Relaxed structures from a DFT study of acetic acid adsorbed on bare Ge(100), with buckled dimers (p(2×2))

They can include metastable forms and reference structures, such as a clean host or a free molecule. Learned potentials proposed many of the starting structures, and made any amorphous part.

A slab (C2Ge56H20O2), relaxed in r2SCAN+rVV10 with the first 32 atoms held:
80
Lattice="11.3135 0 0 0 11.3135 0 0 0 31" pbc="T T F"
H 3.683 0.842 5.007
H 9.322 0.855 5
H 4.815 1.974 5.007
H 10.459 1.992 5
H 0.855 3.665 5
H 6.498 3.683 5.007
H 1.992 4.802 5
H 7.63 4.815 5.007
H 3.665 6.511 5
H 9.34 6.498 5.007
H 4.802 7.649 5
H 10.472 7.63 5.007
H 0.842 9.34 5.007
H 6.511 9.322 5
H 1.974 10.472 5.007
H 7.649 10.459 5
Ge 2.828 0 5.938
Ge 8.485 0 5.938
Ge 0 2.828 5.938
Ge 5.657 2.828 5.938
Ge 2.828 5.657 5.938
Ge 8.485 5.657 5.938
Ge 0 8.485 5.938
Ge 5.657 8.485 5.938
Ge 1.414 1.414 7.353
Ge 7.071 1.414 7.353
Ge 4.243 4.243 7.353
Ge 9.899 4.243 7.353
Ge 1.414 7.071 7.353
Ge 7.071 7.071 7.353
Ge 4.243 9.899 7.353
Ge 9.899 9.899 7.353
Ge 11.305 0.008 8.763
Ge 8.528 2.786 8.76
Ge 2.784 2.872 8.761
Ge 0.011 5.649 8.757
Ge 5.647 5.667 8.761
Ge 2.872 8.442 8.761
Ge 8.442 8.528 8.762
Ge 5.665 11.3 8.756
Ge 4.222 1.428 10.074
Ge 7.093 4.223 10.079
Ge 9.883 7.089 10.079
Ge 1.436 9.877 10.087
Ge 9.919 1.395 10.263
Ge 1.391 4.266 10.262
Ge 4.262 7.052 10.265
Ge 7.047 9.921 10.263
Ge 5.636 2.834 11.444
Ge 2.824 0.006 11.473
Ge 8.475 5.679 11.454
Ge 11.309 8.488 11.473
Ge 8.478 0.007 11.72
Ge 11.306 2.836 11.722
Ge 2.824 5.658 11.721
Ge 5.656 8.489 11.724
Ge 7.074 1.572 13.037
Ge 4.228 4.083 13.015
Ge 9.743 4.24 13.044
Ge 7.229 7.091 13.03
Ge 1.561 1.456 13.068
Ge 1.444 7.226 13.066
Ge 9.862 9.754 13.065
Ge 4.087 9.872 13.065
Ge 4.94 0.707 13.841
Ge 10.607 6.376 13.843
Ge 0.692 10.624 13.85
Ge 6.272 5.04 13.989
Ge 8.037 3.275 14.6
Ge 3.275 2.418 14.653
Ge 8.904 8.046 14.659
Ge 2.384 8.93 14.671
O 5.537 5.69 15.778
H 7.061 3.982 16.503
C 5.694 5.27 16.938
O 6.537 4.341 17.287
H 4.382 6.735 17.732
C 4.871 5.818 18.048
H 4.112 5.074 18.302
H 5.486 5.977 18.931

A slab (C2Ge56H20O2), relaxed in r2SCAN+rVV10 with the first 32 atoms held:
80
Lattice="11.3135 0 0 0 11.3135 0 0 0 31" pbc="T T F"
H 3.683 0.842 5.007
H 9.322 0.855 5
H 4.815 1.974 5.007
H 10.459 1.992 5
H 0.855 3.665 5
H 6.498 3.683 5.007
H 1.992 4.802 5
H 7.63 4.815 5.007
H 3.665 6.511 5
H 9.34 6.498 5.007
H 4.802 7.649 5
H 10.472 7.63 5.007
H 0.842 9.34 5.007
H 6.511 9.322 5
H 1.974 10.472 5.007
H 7.649 10.459 5
Ge 2.828 0 5.938
Ge 8.485 0 5.938
Ge 0 2.828 5.938
Ge 5.657 2.828 5.938
Ge 2.828 5.657 5.938
Ge 8.485 5.657 5.938
Ge 0 8.485 5.938
Ge 5.657 8.485 5.938
Ge 1.414 1.414 7.353
Ge 7.071 1.414 7.353
Ge 4.243 4.243 7.353
Ge 9.899 4.243 7.353
Ge 1.414 7.071 7.353
Ge 7.071 7.071 7.353
Ge 4.243 9.899 7.353
Ge 9.899 9.899 7.353
Ge 11.304 0.01 8.761
Ge 8.53 2.784 8.758
Ge 2.785 2.872 8.762
Ge 0.01 5.651 8.758
Ge 5.649 5.665 8.761
Ge 2.872 8.44 8.759
Ge 8.442 8.529 8.763
Ge 5.667 11.3 8.758
Ge 4.235 1.44 10.076
Ge 7.106 4.229 10.077
Ge 9.886 7.095 10.083
Ge 1.441 9.883 10.079
Ge 9.916 1.392 10.263
Ge 1.386 4.263 10.262
Ge 4.26 7.049 10.262
Ge 7.045 9.918 10.266
Ge 5.663 2.836 11.45
Ge 2.833 0.011 11.459
Ge 8.485 5.678 11.462
Ge 0.005 8.498 11.471
Ge 8.471 0.009 11.724
Ge 11.288 2.845 11.723
Ge 2.817 5.658 11.718
Ge 5.656 8.476 11.724
Ge 1.532 1.427 13.038
Ge 4.223 4.075 13.001
Ge 7.21 7.058 13.034
Ge 7.104 1.595 13.061
Ge 9.711 4.213 13.071
Ge 1.426 7.215 13.065
Ge 9.834 9.734 13.065
Ge 4.082 9.864 13.052
Ge 4.973 0.687 13.813
Ge 10.588 6.352 13.839
Ge 0.656 10.606 13.851
Ge 6.261 5.013 14.038
Ge 3.272 2.351 14.587
Ge 8.03 3.269 14.719
Ge 8.885 8.024 14.658
Ge 2.369 8.932 14.652
H 3.748 4.49 15.72
O 5.754 5.835 15.856
O 3.642 5.225 16.375
C 4.709 5.967 16.511
H 3.991 7.849 17.058
C 4.577 7.046 17.52
H 5.557 7.429 17.788
H 4.027 6.695 18.391

A slab (C2Ge56H20O2), relaxed in r2SCAN+rVV10 with the first 32 atoms held:
80
Lattice="11.3135 0 0 0 11.3135 0 0 0 31" pbc="T T F"
H 3.683 0.842 5.007
H 9.322 0.855 5
H 4.815 1.974 5.007
H 10.459 1.992 5
H 0.855 3.665 5
H 6.498 3.683 5.007
H 1.992 4.802 5
H 7.63 4.815 5.007
H 3.665 6.511 5
H 9.34 6.498 5.007
H 4.802 7.649 5
H 10.472 7.63 5.007
H 0.842 9.34 5.007
H 6.511 9.322 5
H 1.974 10.472 5.007
H 7.649 10.459 5
Ge 2.828 0 5.938
Ge 8.485 0 5.938
Ge 0 2.828 5.938
Ge 5.657 2.828 5.938
Ge 2.828 5.657 5.938
Ge 8.485 5.657 5.938
Ge 0 8.485 5.938
Ge 5.657 8.485 5.938
Ge 1.414 1.414 7.353
Ge 7.071 1.414 7.353
Ge 4.243 4.243 7.353
Ge 9.899 4.243 7.353
Ge 1.414 7.071 7.353
Ge 7.071 7.071 7.353
Ge 4.243 9.899 7.353
Ge 9.899 9.899 7.353
Ge 11.303 0.009 8.761
Ge 8.53 2.784 8.758
Ge 2.785 2.872 8.763
Ge 0.013 5.647 8.757
Ge 5.648 5.665 8.761
Ge 2.873 8.442 8.759
Ge 8.441 8.529 8.762
Ge 5.662 11.304 8.758
Ge 4.218 1.428 10.083
Ge 7.084 4.208 10.077
Ge 9.874 7.079 10.076
Ge 1.431 9.873 10.079
Ge 9.922 1.397 10.263
Ge 1.395 4.268 10.266
Ge 4.264 7.053 10.262
Ge 7.05 9.929 10.262
Ge 8.478 5.651 11.45
Ge 5.635 2.829 11.462
Ge 11.303 8.481 11.46
Ge 2.816 11.309 11.471
Ge 8.469 0.026 11.723
Ge 11.304 2.843 11.724
Ge 2.837 5.658 11.724
Ge 5.655 8.497 11.718
Ge 4.255 4.104 13.034
Ge 7.239 7.091 13
Ge 9.886 9.783 13.038
Ge 1.579 1.48 13.064
Ge 7.1 1.604 13.071
Ge 9.718 4.21 13.062
Ge 1.449 7.232 13.052
Ge 4.098 9.888 13.065
Ge 4.961 0.726 13.839
Ge 10.627 6.341 13.814
Ge 0.707 10.658 13.85
Ge 6.3 5.054 14.038
Ge 8.963 8.043 14.587
Ge 3.289 2.429 14.658
Ge 8.043 3.285 14.719
Ge 2.381 8.946 14.652
H 6.813 7.574 15.709
O 5.478 5.563 15.854
O 6.08 7.679 16.367
C 5.345 6.609 16.509
H 3.469 7.332 17.076
C 4.272 6.736 17.526
H 3.887 5.756 17.788
H 4.632 7.276 18.399

A slab (C2Ge56H20O2), relaxed in r2SCAN+rVV10 with the first 32 atoms held:
80
Lattice="11.3135 0 0 0 11.3135 0 0 0 31" pbc="T T F"
H 3.683 0.842 5.007
H 9.322 0.855 5
H 4.815 1.974 5.007
H 10.459 1.992 5
H 0.855 3.665 5
H 6.498 3.683 5.007
H 1.992 4.802 5
H 7.63 4.815 5.007
H 3.665 6.511 5
H 9.34 6.498 5.007
H 4.802 7.649 5
H 10.472 7.63 5.007
H 0.842 9.34 5.007
H 6.511 9.322 5
H 1.974 10.472 5.007
H 7.649 10.459 5
Ge 2.828 0 5.938
Ge 8.485 0 5.938
Ge 0 2.828 5.938
Ge 5.657 2.828 5.938
Ge 2.828 5.657 5.938
Ge 8.485 5.657 5.938
Ge 0 8.485 5.938
Ge 5.657 8.485 5.938
Ge 1.414 1.414 7.353
Ge 7.071 1.414 7.353
Ge 4.243 4.243 7.353
Ge 9.899 4.243 7.353
Ge 1.414 7.071 7.353
Ge 7.071 7.071 7.353
Ge 4.243 9.899 7.353
Ge 9.899 9.899 7.353
Ge 11.305 0.012 8.756
Ge 8.527 2.783 8.766
Ge 2.786 2.87 8.755
Ge 0.009 5.648 8.759
Ge 5.646 5.666 8.757
Ge 2.874 8.443 8.766
Ge 8.44 8.529 8.757
Ge 5.67 11.3 8.762
Ge 4.223 1.435 10.075
Ge 7.086 4.228 10.081
Ge 9.877 7.097 10.074
Ge 1.433 9.887 10.08
Ge 9.915 1.377 10.266
Ge 1.397 4.259 10.256
Ge 4.278 7.053 10.268
Ge 7.053 9.914 10.268
Ge 0.011 8.486 11.448
Ge 2.839 0.002 11.468
Ge 5.653 2.824 11.463
Ge 8.49 5.649 11.451
Ge -0.001 2.818 11.705
Ge 2.833 5.658 11.706
Ge 5.685 8.472 11.744
Ge 8.496 11.281 11.74
Ge 9.744 4.223 12.992
Ge 1.424 7.225 12.988
Ge 1.554 1.432 13.051
Ge 7.089 1.548 13.052
Ge 4.219 4.104 13.05
Ge 7.275 7.092 13.087
Ge 9.881 9.699 13.085
Ge 4.089 9.854 13.067
Ge 6.373 4.953 13.825
Ge 0.709 10.59 13.83
Ge 4.957 0.677 13.881
Ge 10.748 6.223 14.005
Ge 3.256 2.402 14.627
Ge 8.059 3.263 14.612
Ge 2.375 8.883 14.639
Ge 8.976 7.998 14.753
O 0.53 5.193 15.456
H 1.721 3.473 16.378
C 0.242 4.657 16.535
H 9.516 4.434 16.921
O 1.003 3.708 17.021
C 10.361 4.993 17.343
H 10.134 6.054 17.252
H 10.49 4.695 18.38

A slab (C2Ge56H20O2), relaxed in r2SCAN+rVV10 with the first 32 atoms held:
80
Lattice="11.3135 0 0 0 11.3135 0 0 0 31" pbc="T T F"
H 3.683 0.842 5.007
H 9.322 0.855 5
H 4.815 1.974 5.007
H 10.459 1.992 5
H 0.855 3.665 5
H 6.498 3.683 5.007
H 1.992 4.802 5
H 7.63 4.815 5.007
H 3.665 6.511 5
H 9.34 6.498 5.007
H 4.802 7.649 5
H 10.472 7.63 5.007
H 0.842 9.34 5.007
H 6.511 9.322 5
H 1.974 10.472 5.007
H 7.649 10.459 5
Ge 2.828 0 5.938
Ge 8.485 0 5.938
Ge 0 2.828 5.938
Ge 5.657 2.828 5.938
Ge 2.828 5.657 5.938
Ge 8.485 5.657 5.938
Ge 0 8.485 5.938
Ge 5.657 8.485 5.938
Ge 1.414 1.414 7.353
Ge 7.071 1.414 7.353
Ge 4.243 4.243 7.353
Ge 9.899 4.243 7.353
Ge 1.414 7.071 7.353
Ge 7.071 7.071 7.353
Ge 4.243 9.899 7.353
Ge 9.899 9.899 7.353
Ge 11.306 0.008 8.762
Ge 8.534 2.785 8.759
Ge 2.782 2.874 8.76
Ge 0.004 5.651 8.761
Ge 5.649 5.666 8.76
Ge 2.874 8.444 8.76
Ge 8.44 8.528 8.763
Ge 5.665 11.297 8.756
Ge 4.217 1.423 10.067
Ge 7.097 4.219 10.076
Ge 9.868 7.086 10.089
Ge 1.434 9.874 10.085
Ge 9.925 1.395 10.265
Ge 1.389 4.269 10.261
Ge 4.266 7.054 10.262
Ge 7.05 9.921 10.265
Ge 5.654 2.812 11.431
Ge 2.817 0.009 11.472
Ge 8.468 5.662 11.481
Ge -0.001 8.479 11.468
Ge 8.482 0.008 11.719
Ge 11.304 2.846 11.727
Ge 2.826 5.663 11.712
Ge 5.655 8.49 11.728
Ge 7.104 1.585 13.049
Ge 4.245 4.085 12.98
Ge 9.88 9.762 13.049
Ge 1.568 1.474 13.071
Ge 9.729 4.216 13.073
Ge 7.232 7.112 13.069
Ge 1.446 7.223 13.065
Ge 4.083 9.877 13.061
Ge 4.969 0.704 13.824
Ge 10.618 6.353 13.842
Ge 0.7 10.641 13.845
Ge 6.317 4.999 13.938
Ge 3.305 2.418 14.631
Ge 8.038 3.264 14.699
Ge 8.947 8.06 14.663
Ge 2.374 8.939 14.671
H 5.491 7.936 15.541
H 4.64 4.537 16.115
O 5.265 5.286 16.054
C 5.481 7.598 16.582
C 4.654 6.367 16.683
H 6.516 7.393 16.86
O 3.593 6.226 17.213
H 5.052 8.374 17.208

A slab (Ge56H16), relaxed in r2SCAN+rVV10 with the first 32 atoms held:
72
Lattice="11.3135 0 0 0 11.3135 0 0 0 27" pbc="T T F"
H 3.683 0.842 5.007
H 9.322 0.855 5
H 4.815 1.974 5.007
H 10.459 1.992 5
H 0.855 3.665 5
H 6.498 3.683 5.007
H 1.992 4.802 5
H 7.63 4.815 5.007
H 3.665 6.511 5
H 9.34 6.498 5.007
H 4.802 7.649 5
H 10.472 7.63 5.007
H 0.842 9.34 5.007
H 6.511 9.322 5
H 1.974 10.472 5.007
H 7.649 10.459 5
Ge 2.828 0 5.938
Ge 8.485 0 5.938
Ge 0 2.828 5.938
Ge 5.657 2.828 5.938
Ge 2.828 5.657 5.938
Ge 8.485 5.657 5.938
Ge 0 8.485 5.938
Ge 5.657 8.485 5.938
Ge 1.414 1.414 7.353
Ge 7.071 1.414 7.353
Ge 4.243 4.243 7.353
Ge 9.899 4.243 7.353
Ge 1.414 7.071 7.353
Ge 7.071 7.071 7.353
Ge 4.243 9.899 7.353
Ge 9.899 9.899 7.353
Ge 11.306 0.007 8.761
Ge 8.532 2.781 8.758
Ge 2.782 2.876 8.759
Ge 0.007 5.65 8.761
Ge 5.65 5.664 8.761
Ge 2.876 8.438 8.758
Ge 8.438 8.532 8.759
Ge 5.664 11.306 8.761
Ge 4.218 1.439 10.079
Ge 7.096 4.217 10.077
Ge 9.873 7.095 10.079
Ge 1.439 9.873 10.077
Ge 9.922 1.391 10.263
Ge 1.391 4.266 10.262
Ge 4.266 7.048 10.263
Ge 7.048 9.923 10.263
Ge 5.658 2.829 11.465
Ge 8.484 5.655 11.466
Ge 0.001 8.485 11.464
Ge 2.828 11.312 11.464
Ge 8.485 0 11.72
Ge 0 2.829 11.72
Ge 2.829 5.656 11.72
Ge 5.658 8.485 11.72
Ge 1.567 1.446 13.057
Ge 7.102 1.567 13.058
Ge 4.213 4.091 13.057
Ge 9.747 4.211 13.058
Ge 7.224 7.102 13.058
Ge 1.446 7.223 13.056
Ge 9.87 9.748 13.056
Ge 4.091 9.868 13.057
Ge 4.962 0.695 13.837
Ge 6.353 4.962 13.843
Ge 10.619 6.352 13.837
Ge 0.696 10.619 13.839
Ge 3.273 2.385 14.667
Ge 8.044 3.269 14.673
Ge 8.93 8.042 14.667
Ge 2.387 8.926 14.669
